Relaxed surfaces of Pt5Ga2 (Ibam)

Miller indices refer to the conventional cell with roughly a = 6.3 Å, b = 12.2 Å, c = 5.5 Å. A slab's termination, or an adsorbate's site, needn't be the most stable one. Unless it was free, the lattice is the bulk crystal's, which may come from another functional.

A (112) slab (12 Ga and 30 Pt atoms), relaxed in RPBE with the first 14 atoms held:
42
Lattice="7.493 0 0 -0.1401 11.7653 0 0 0 21.061" pbc="T T F"
Ga 5.785 10.189 9.645
Pt 2.619 4.232 9.881
Pt 7.25 5.386 9.95
Pt 3.434 11.268 9.95
Ga 4.612 5.931 10.274
Pt 0.604 11.283 10.333
Pt 5.887 1.004 10.53
Pt 2.07 6.886 10.53
Pt 7.213 8.372 10.728
Ga 3.345 1.959 10.787
Pt 0.707 2.504 11.111
Pt 4.384 8.387 11.111
Pt 5.338 3.658 11.18
Ga 2.032 9.466 11.415
Pt 5.024 10.138 7.375
Ga 3.581 3.442 7.508
Pt 1.018 4.401 7.669
Pt 5.734 4.763 7.73
Ga 2.108 11.099 7.74
Pt 4.531 1.075 7.839
Pt 7.136 0.235 7.86
Pt 0.2 9.347 7.912
Pt 3.343 6.074 7.957
Ga 0.802 6.931 8.082
Pt 5.608 7.548 8.408
Pt 2.914 8.734 8.5
Pt 1.901 1.739 8.616
Ga 6.802 2.674 8.691
Ga 1.155 5.216 12.37
Pt 6.057 6.151 12.445
Pt 4.903 10.922 12.561
Pt 2.349 0.342 12.653
Ga 7.155 0.959 12.979
Pt 4.614 1.816 13.104
Pt 0.125 10.309 13.149
Pt 3.426 6.815 13.222
Pt 0.822 7.655 13.201
Pt 2.224 3.127 13.331
Ga 5.71 8.557 13.321
Pt 6.94 3.489 13.392
Ga 4.377 4.448 13.553
Pt 2.793 9.518 13.686

A (112) slab with H added as an adsorbate (12 Ga, 1 H and 30 Pt atoms), relaxed in RPBE with the first 22 atoms held:
43
Lattice="7.493 0 0 -0.1401 11.7653 0 0 0 21.061" pbc="T T F"
Pt 5.024 10.138 6.125
Ga 3.581 3.442 6.258
Pt 1.018 4.401 6.419
Pt 5.734 4.763 6.48
Ga 2.108 11.099 6.49
Pt 7.136 0.235 6.61
Pt 4.531 1.075 6.589
Pt 3.343 6.074 6.707
Pt 0.2 9.347 6.662
Ga 0.802 6.931 6.832
Pt 5.608 7.548 7.158
Pt 2.914 8.734 7.25
Pt 1.901 1.739 7.366
Ga 6.802 2.674 7.441
Ga 5.785 10.189 8.395
Pt 2.619 4.232 8.631
Pt 7.25 5.386 8.7
Pt 3.434 11.268 8.7
Ga 4.612 5.931 9.024
Pt 0.604 11.283 9.083
Pt 5.887 1.004 9.28
Pt 2.07 6.886 9.28
Pt 7.115 8.187 9.502
Ga 3.277 1.942 9.616
Pt 0.615 2.587 9.692
Ga 1.95 9.348 9.716
Pt 4.386 8.423 9.769
Pt 5.26 3.652 9.853
Ga 1.117 5.102 11.023
Pt 6.041 6.066 11.201
Pt 4.948 10.901 11.254
Pt 2.33 0.298 11.413
Ga 7.218 0.892 11.63
Pt 0.138 10.171 11.691
Pt 4.62 1.773 11.841
Pt 0.901 7.511 11.923
Pt 2.192 3.038 12.012
Ga 5.712 8.478 12.048
Pt 2.784 9.498 12.037
Pt 6.921 3.392 12.073
Pt 3.585 6.859 12.146
Ga 4.33 4.388 12.286
H 2.073 7.011 13.118

A (112) slab with H added as an adsorbate (12 Ga, 1 H and 30 Pt atoms), relaxed in RPBE with the first 22 atoms held:
43
Lattice="7.493 0 0 -0.1401 11.7653 0 0 0 21.061" pbc="T T F"
Pt 5.024 10.138 6.125
Ga 3.581 3.442 6.258
Pt 1.018 4.401 6.419
Pt 5.734 4.763 6.48
Ga 2.108 11.099 6.49
Pt 7.136 0.235 6.61
Pt 4.531 1.075 6.589
Pt 3.343 6.074 6.707
Pt 0.2 9.347 6.662
Ga 0.802 6.931 6.832
Pt 5.608 7.548 7.158
Pt 2.914 8.734 7.25
Pt 1.901 1.739 7.366
Ga 6.802 2.674 7.441
Ga 5.785 10.189 8.395
Pt 2.619 4.232 8.631
Pt 7.25 5.386 8.7
Pt 3.434 11.268 8.7
Ga 4.612 5.931 9.024
Pt 0.604 11.283 9.083
Pt 5.887 1.004 9.28
Pt 2.07 6.886 9.28
Pt 7.122 8.201 9.46
Ga 3.262 1.937 9.621
Pt 0.615 2.608 9.685
Pt 4.378 8.448 9.734
Pt 5.27 3.647 9.837
Ga 1.948 9.357 9.777
Ga 1.171 5.149 11.102
Pt 6.025 6.059 11.199
Pt 4.918 10.891 11.27
Pt 2.379 0.266 11.444
Ga 7.245 0.928 11.628
Pt 0.12 10.231 11.699
Pt 4.636 1.768 11.83
Pt 0.771 7.558 11.934
Pt 2.186 3.005 12.022
Pt 3.466 6.736 11.983
Ga 5.677 8.485 11.993
Pt 6.926 3.416 12.064
Pt 2.777 9.453 12.122
Ga 4.338 4.344 12.269
H 2.223 7.805 12.968

A (112) slab with OH added as an adsorbate (12 Ga, 1 H, 1 O and 30 Pt atoms), relaxed in RPBE with the first 22 atoms held:
44
Lattice="7.493 0 0 -0.1401 11.7653 0 0 0 21.061" pbc="T T F"
Pt 5.024 10.138 6.125
Ga 3.581 3.442 6.258
Pt 1.018 4.401 6.419
Pt 5.734 4.763 6.48
Ga 2.108 11.099 6.49
Pt 7.136 0.235 6.61
Pt 4.531 1.075 6.589
Pt 3.343 6.074 6.707
Pt 0.2 9.347 6.662
Ga 0.802 6.931 6.832
Pt 5.608 7.548 7.158
Pt 2.914 8.734 7.25
Pt 1.901 1.739 7.366
Ga 6.802 2.674 7.441
Ga 5.785 10.189 8.395
Pt 2.619 4.232 8.631
Pt 7.25 5.386 8.7
Pt 3.434 11.268 8.7
Ga 4.612 5.931 9.024
Pt 0.604 11.283 9.083
Pt 5.887 1.004 9.28
Pt 2.07 6.886 9.28
Pt 7.144 8.215 9.44
Ga 3.249 1.941 9.637
Pt 0.596 2.652 9.721
Pt 4.399 8.428 9.745
Ga 1.972 9.367 9.726
Pt 5.28 3.641 9.883
Ga 1.172 5.093 11.108
Pt 6.01 6.021 11.208
Pt 5.013 10.815 11.264
Pt 2.5 0.195 11.474
Ga 7.369 0.882 11.582
Pt 0.237 10.192 11.715
Pt 4.751 1.684 11.777
Pt 3.355 6.577 11.827
Pt 0.783 7.532 11.875
Pt 2.33 2.971 11.98
Ga 5.749 8.447 11.977
Pt 2.839 9.297 12.042
Pt 7.035 3.331 12.148
Ga 4.399 4.341 12.504
O 5.746 4.029 13.918
H 5.537 3.226 14.431

A (112) slab (12 Ga and 30 Pt atoms), relaxed in RPBE with the first 22 atoms held:
42
Lattice="7.493 0 0 -0.1401 11.7653 0 0 0 21.061" pbc="T T F"
Pt 5.024 10.138 6.125
Ga 3.581 3.442 6.258
Pt 1.018 4.401 6.419
Pt 5.734 4.763 6.48
Ga 2.108 11.099 6.49
Pt 7.136 0.235 6.61
Pt 4.531 1.075 6.589
Pt 3.343 6.074 6.707
Pt 0.2 9.347 6.662
Ga 0.802 6.931 6.832
Pt 5.608 7.548 7.158
Pt 2.914 8.734 7.25
Pt 1.901 1.739 7.366
Ga 6.802 2.674 7.441
Ga 5.785 10.189 8.395
Pt 2.619 4.232 8.631
Pt 7.25 5.386 8.7
Pt 3.434 11.268 8.7
Ga 4.612 5.931 9.024
Pt 0.604 11.283 9.083
Pt 5.887 1.004 9.28
Pt 2.07 6.886 9.28
Pt 7.139 8.208 9.447
Ga 3.253 1.936 9.637
Pt 0.61 2.622 9.671
Ga 1.964 9.363 9.723
Pt 5.265 3.646 9.837
Pt 4.4 8.427 9.759
Ga 1.189 5.141 11.144
Pt 6.006 6.054 11.23
Pt 4.986 10.87 11.277
Pt 2.468 0.215 11.456
Ga 7.32 0.934 11.624
Pt 0.208 10.238 11.722
Pt 4.693 1.74 11.822
Pt 3.346 6.614 11.837
Pt 0.773 7.577 11.901
Pt 2.214 2.949 12.003
Ga 5.745 8.497 11.98
Pt 2.818 9.344 12.039
Pt 6.948 3.426 12.057
Ga 4.361 4.3 12.284

A (130) slab (12 Ga and 30 Pt atoms), relaxed in RPBE with the first 14 atoms held:
42
Lattice="5.665 0 0 2.8325 11.4201 0 0 0 23.8907" pbc="T T F"
Pt 5.665 0.598 10.565
Ga 2.832 0.054 10.725
Pt 4.249 9.292 10.864
Pt 7.081 9.292 10.864
Ga 5.665 7.101 11.611
Pt 2.832 2.404 11.719
Pt 1.416 4.794 11.945
Pt 4.249 4.794 11.945
Pt 2.832 7.185 12.171
Ga 5.665 2.487 12.28
Pt 1.416 0.296 13.026
Pt 4.249 0.296 13.026
Ga 2.832 9.534 13.166
Pt 5.665 8.99 13.326
Pt 2.832 6.279 7.255
Ga 5.665 6.065 7.376
Pt 1.434 3.888 7.548
Pt 4.231 3.888 7.548
Ga 5.665 1.657 8.088
Pt 2.832 1.709 8.378
Pt 5.665 8.457 8.376
Ga 2.832 8.568 8.537
Pt 4.269 10.83 8.478
Pt 7.061 10.83 8.478
Pt 4.226 6.401 9.641
Pt 7.104 6.401 9.641
Ga 2.832 4.059 9.728
Pt 5.665 3.591 9.911
Pt 5.665 5.997 13.979
Pt 1.439 3.188 14.249
Pt 4.226 3.188 14.249
Ga 2.832 5.529 14.163
Ga 2.832 1.02 15.354
Pt 4.229 10.179 15.413
Pt 7.101 10.179 15.413
Pt 5.665 1.131 15.514
Pt 2.832 7.879 15.513
Ga 5.665 7.932 15.803
Pt 1.434 5.701 16.342
Pt 4.231 5.701 16.342
Ga 5.665 3.524 16.515
Pt 2.832 3.31 16.635

A (130) slab with H added as an adsorbate (12 Ga, 1 H and 30 Pt atoms), relaxed in RPBE with the first 28 atoms held:
43
Lattice="5.665 0 0 2.8325 11.4201 0 0 0 23.8907" pbc="T T F"
Pt 2.832 6.279 6.005
Ga 5.665 6.065 6.126
Pt 1.434 3.888 6.298
Pt 4.231 3.888 6.298
Ga 5.665 1.657 6.838
Pt 2.832 1.709 7.128
Pt 5.665 8.457 7.126
Pt 4.269 10.83 7.228
Pt 7.061 10.83 7.228
Ga 2.832 8.568 7.287
Pt 4.226 6.401 8.391
Pt 7.104 6.401 8.391
Ga 2.832 4.059 8.478
Pt 5.665 3.591 8.661
Pt 5.665 0.598 9.315
Ga 2.832 0.054 9.475
Pt 4.249 9.292 9.614
Pt 7.081 9.292 9.614
Ga 5.665 7.101 10.361
Pt 2.832 2.404 10.469
Pt 1.416 4.794 10.695
Pt 4.249 4.794 10.695
Pt 2.832 7.185 10.921
Ga 5.665 2.487 11.03
Pt 1.416 0.296 11.776
Pt 4.249 0.296 11.776
Ga 2.832 9.534 11.916
Pt 5.665 8.99 12.076
Pt 5.605 6.03 12.766
Ga 2.838 5.455 12.913
Pt 1.512 3.141 12.959
Pt 4.311 3.238 13.041
Pt 3.239 7.854 13.953
Pt 7.284 10.08 14.145
Ga 3.033 1.026 14.181
Pt 4.415 10.329 14.209
Pt 5.705 1.147 14.286
Ga 5.798 7.992 14.571
Pt 1.518 5.881 15.085
Pt 4.337 5.611 15.218
Ga 5.841 3.561 15.254
Pt 2.773 3.282 15.382
H 2.895 5.873 16.208

A (130) slab with H added as an adsorbate (12 Ga, 1 H and 30 Pt atoms), relaxed in RPBE with the first 28 atoms held:
43
Lattice="5.665 0 0 2.8325 11.4201 0 0 0 23.8907" pbc="T T F"
Pt 2.832 6.279 6.005
Ga 5.665 6.065 6.126
Pt 1.434 3.888 6.298
Pt 4.231 3.888 6.298
Ga 5.665 1.657 6.838
Pt 2.832 1.709 7.128
Pt 5.665 8.457 7.126
Pt 4.269 10.83 7.228
Pt 7.061 10.83 7.228
Ga 2.832 8.568 7.287
Pt 4.226 6.401 8.391
Pt 7.104 6.401 8.391
Ga 2.832 4.059 8.478
Pt 5.665 3.591 8.661
Pt 5.665 0.598 9.315
Ga 2.832 0.054 9.475
Pt 4.249 9.292 9.614
Pt 7.081 9.292 9.614
Ga 5.665 7.101 10.361
Pt 2.832 2.404 10.469
Pt 1.416 4.794 10.695
Pt 4.249 4.794 10.695
Pt 2.832 7.185 10.921
Ga 5.665 2.487 11.03
Pt 1.416 0.296 11.776
Pt 4.249 0.296 11.776
Ga 2.832 9.534 11.916
Pt 5.665 8.99 12.076
Pt 5.589 6.054 12.723
Ga 2.836 5.433 12.888
Pt 1.508 3.098 12.97
Pt 4.308 3.208 13.05
Pt 3.228 7.819 13.978
Ga 2.994 1.035 14.096
Pt 7.223 10.037 14.161
Pt 4.42 10.292 14.237
Pt 5.668 1.155 14.351
Ga 5.767 7.945 14.597
Pt 1.531 5.862 15.016
Pt 4.319 5.55 15.14
H 2.927 10.876 15.171
Ga 5.852 3.565 15.277
Pt 2.75 3.328 15.409

A (130) slab with H added as an adsorbate (12 Ga, 1 H and 30 Pt atoms), relaxed in RPBE with the first 28 atoms held:
43
Lattice="5.665 0 0 2.8325 11.4201 0 0 0 23.8907" pbc="T T F"
Pt 2.832 6.279 6.005
Ga 5.665 6.065 6.126
Pt 1.434 3.888 6.298
Pt 4.231 3.888 6.298
Ga 5.665 1.657 6.838
Pt 2.832 1.709 7.128
Pt 5.665 8.457 7.126
Pt 4.269 10.83 7.228
Pt 7.061 10.83 7.228
Ga 2.832 8.568 7.287
Pt 4.226 6.401 8.391
Pt 7.104 6.401 8.391
Ga 2.832 4.059 8.478
Pt 5.665 3.591 8.661
Pt 5.665 0.598 9.315
Ga 2.832 0.054 9.475
Pt 4.249 9.292 9.614
Pt 7.081 9.292 9.614
Ga 5.665 7.101 10.361
Pt 2.832 2.404 10.469
Pt 1.416 4.794 10.695
Pt 4.249 4.794 10.695
Pt 2.832 7.185 10.921
Ga 5.665 2.487 11.03
Pt 1.416 0.296 11.776
Pt 4.249 0.296 11.776
Ga 2.832 9.534 11.916
Pt 5.665 8.99 12.076
Pt 5.74 6.033 12.745
Ga 2.82 5.466 12.897
Pt 4.154 3.126 12.989
Pt 1.343 3.242 13.075
Pt 2.364 7.903 14.022
Ga 2.627 1.104 14.105
Pt 4.009 10.108 14.138
Pt 6.878 10.386 14.221
Pt 5.621 1.177 14.334
Ga 5.494 8.026 14.564
Pt 4.121 5.959 15.005
Pt 6.989 5.601 15.154
Ga 5.45 3.603 15.291
Pt 2.899 3.417 15.514
H 2.987 3.624 17.076

A (130) slab (12 Ga and 30 Pt atoms), relaxed in RPBE with the first 28 atoms held:
42
Lattice="5.665 0 0 2.8325 11.4201 0 0 0 23.8907" pbc="T T F"
Pt 2.832 6.279 6.005
Ga 5.665 6.065 6.126
Pt 1.434 3.888 6.298
Pt 4.231 3.888 6.298
Ga 5.665 1.657 6.838
Pt 2.832 1.709 7.128
Pt 5.665 8.457 7.126
Pt 4.269 10.83 7.228
Pt 7.061 10.83 7.228
Ga 2.832 8.568 7.287
Pt 4.226 6.401 8.391
Pt 7.104 6.401 8.391
Ga 2.832 4.059 8.478
Pt 5.665 3.591 8.661
Pt 5.665 0.598 9.315
Ga 2.832 0.054 9.475
Pt 4.249 9.292 9.614
Pt 7.081 9.292 9.614
Ga 5.665 7.101 10.361
Pt 2.832 2.404 10.469
Pt 1.416 4.794 10.695
Pt 4.249 4.794 10.695
Pt 2.832 7.185 10.921
Ga 5.665 2.487 11.03
Pt 1.416 0.296 11.776
Pt 4.249 0.296 11.776
Ga 2.832 9.534 11.916
Pt 5.665 8.99 12.076
Pt 5.583 6.074 12.72
Ga 2.844 5.459 12.89
Pt 1.504 3.126 12.961
Pt 4.297 3.208 13.046
Ga 3.034 1.026 14.15
Pt 3.251 7.855 14.053
Pt 7.297 10.069 14.145
Pt 4.422 10.319 14.216
Pt 5.711 1.133 14.294
Ga 5.811 7.98 14.583
Pt 1.534 5.873 15.004
Pt 4.32 5.542 15.126
Ga 5.848 3.545 15.268
Pt 2.744 3.316 15.401

A (130) slab with OH added as an adsorbate (12 Ga, 1 H, 1 O and 30 Pt atoms), relaxed in RPBE with the first 28 atoms held:
44
Lattice="5.665 0 0 2.8325 11.4201 0 0 0 23.8907" pbc="T T F"
Pt 2.832 6.279 6.005
Ga 5.665 6.065 6.126
Pt 1.434 3.888 6.298
Pt 4.231 3.888 6.298
Ga 5.665 1.657 6.838
Pt 2.832 1.709 7.128
Pt 5.665 8.457 7.126
Pt 4.269 10.83 7.228
Pt 7.061 10.83 7.228
Ga 2.832 8.568 7.287
Pt 4.226 6.401 8.391
Pt 7.104 6.401 8.391
Ga 2.832 4.059 8.478
Pt 5.665 3.591 8.661
Pt 5.665 0.598 9.315
Ga 2.832 0.054 9.475
Pt 4.249 9.292 9.614
Pt 7.081 9.292 9.614
Ga 5.665 7.101 10.361
Pt 2.832 2.404 10.469
Pt 1.416 4.794 10.695
Pt 4.249 4.794 10.695
Pt 2.832 7.185 10.921
Ga 5.665 2.487 11.03
Pt 1.416 0.296 11.776
Pt 4.249 0.296 11.776
Ga 2.832 9.534 11.916
Pt 5.665 8.99 12.076
Pt 5.697 5.98 12.722
Ga 2.832 5.569 12.9
Pt 1.428 3.29 13.018
Pt 4.228 3.15 13.101
Ga 2.8 0.98 14.039
Pt 5.787 1.079 14.191
Pt 4.178 10.014 14.159
Pt 7.074 10.222 14.16
Pt 2.62 7.828 14.426
Ga 5.637 7.88 14.557
Pt 4.196 5.674 15.007
Pt 7.022 5.551 15.094
Pt 2.577 3.109 15.461
Ga 5.615 3.37 15.466
O 4.312 2.867 16.88
H 4.392 1.92 17.099
